Relaxed surfaces of NiCuSb2 (Pmma)

Miller indices refer to the conventional cell with roughly a = 5.2 Å, b = 4.0 Å, c = 7.0 Å. A slab's termination, or an adsorbate's site, needn't be the most stable one. Unless it was free, the lattice is the bulk crystal's, which may come from another functional.

A (011) slab (6 Cu, 6 Ni and 12 Sb atoms), relaxed in RPBE:
24
Lattice="5.2008 0 0 0 8.3079 0 0 0 23.9114" pbc="T T F"
Sb 3.901 3.988 7.324
Sb 3.901 0.129 7.355
Cu 2.64 6.24 8.398
Cu 5.161 6.24 8.398
Ni 2.63 2.037 8.547
Ni 5.172 2.037 8.547
Sb 1.3 4.101 9.275
Sb 1.3 0.027 9.489
Sb 3.901 1.994 10.856
Sb 3.901 6.315 10.9
Ni 0 0 11.956
Ni 2.6 0 11.956
Cu 0 4.154 11.956
Cu 2.6 4.154 11.956
Sb 1.3 1.993 13.011
Sb 1.3 6.314 13.055
Sb 3.901 8.281 14.423
Sb 3.901 4.207 14.637
Ni 0.029 6.271 15.365
Ni 2.571 6.271 15.365
Cu 0.04 2.068 15.514
Cu 2.56 2.068 15.514
Sb 1.3 4.32 16.588
Sb 1.3 8.179 16.556

A (011) slab with H added as an adsorbate (12 Cu, 1 H, 12 Ni and 24 Sb atoms), relaxed in RPBE with the first 28 atoms held:
49
Lattice="5.2008 8.3079 0 -5.2008 8.3079 0 0 0 23.9114" pbc="T T F"
Sb -1.3 3.988 6.074
Sb -1.3 8.437 6.105
Sb 3.901 8.437 6.105
Sb -1.3 12.296 6.074
Cu -2.56 6.24 7.148
Cu -0.04 6.24 7.148
Cu 2.64 6.24 7.148
Cu -0.04 14.548 7.148
Ni -0.029 2.037 7.297
Ni -2.571 10.345 7.297
Ni -0.029 10.345 7.297
Ni 2.63 10.345 7.297
Sb 1.3 4.101 8.025
Sb 1.3 12.409 8.025
Sb -3.901 8.334 8.239
Sb 1.3 8.334 8.239
Sb -1.3 10.302 9.606
Sb 3.901 10.302 9.606
Sb -1.3 6.315 9.65
Sb 3.901 6.315 9.65
Ni 0 0 10.706
Cu -2.6 4.154 10.706
Cu 0 4.154 10.706
Cu 2.6 4.154 10.706
Ni -2.6 8.308 10.706
Ni 0 8.308 10.706
Ni 2.6 8.308 10.706
Cu 0 12.462 10.706
Sb -3.911 6.315 11.816
Sb 1.311 6.315 11.816
Sb -3.906 10.301 11.755
Sb 1.305 10.301 11.755
Sb 3.9 8.319 13.111
Sb -1.301 8.29 13.176
Sb -1.301 12.542 13.315
Sb -1.301 4.23 13.394
Ni -2.665 6.285 14.114
Ni 0.063 6.285 14.113
Cu 0.038 2.067 14.247
Ni 2.617 6.311 14.243
Cu -2.634 10.423 14.233
Cu 0.032 10.423 14.232
Cu 2.561 10.375 14.248
Ni -0.018 14.619 14.242
H 3.9 6.395 15.231
Sb 1.279 4.31 15.338
Sb -3.85 8.233 15.312
Sb 1.247 8.233 15.312
Sb 1.319 12.618 15.337

A (011) slab with H added as an adsorbate (12 Cu, 1 H, 12 Ni and 24 Sb atoms), relaxed in RPBE with the first 28 atoms held:
49
Lattice="5.2008 8.3079 0 -5.2008 8.3079 0 0 0 23.9114" pbc="T T F"
Sb -1.3 3.988 6.074
Sb -1.3 8.437 6.105
Sb 3.901 8.437 6.105
Sb -1.3 12.296 6.074
Cu -2.56 6.24 7.148
Cu -0.04 6.24 7.148
Cu 2.64 6.24 7.148
Cu -0.04 14.548 7.148
Ni -0.029 2.037 7.297
Ni -2.571 10.345 7.297
Ni -0.029 10.345 7.297
Ni 2.63 10.345 7.297
Sb 1.3 4.101 8.025
Sb 1.3 12.409 8.025
Sb -3.901 8.334 8.239
Sb 1.3 8.334 8.239
Sb -1.3 10.302 9.606
Sb 3.901 10.302 9.606
Sb -1.3 6.315 9.65
Sb 3.901 6.315 9.65
Ni 0 0 10.706
Cu -2.6 4.154 10.706
Cu 0 4.154 10.706
Cu 2.6 4.154 10.706
Ni -2.6 8.308 10.706
Ni 0 8.308 10.706
Ni 2.6 8.308 10.706
Cu 0 12.462 10.706
Sb -3.901 6.316 11.805
Sb 1.3 6.312 11.804
Sb -3.901 10.303 11.763
Sb 1.3 10.304 11.782
Sb -1.345 8.304 13.125
Sb 3.944 8.304 13.126
Sb -1.296 4.239 13.372
Sb -1.304 12.545 13.372
Ni -2.632 6.292 14.119
Ni 0.018 6.308 14.123
Ni 2.583 6.307 14.121
Ni 0.032 14.6 14.119
Cu 0.043 2.099 14.258
Cu -2.644 10.407 14.258
Cu 0.027 10.397 14.275
Cu 2.573 10.398 14.274
Sb 1.301 4.361 15.325
Sb -3.901 8.199 15.298
Sb 1.301 8.226 15.306
Sb 1.3 12.659 15.336
H 1.308 8.051 17.037
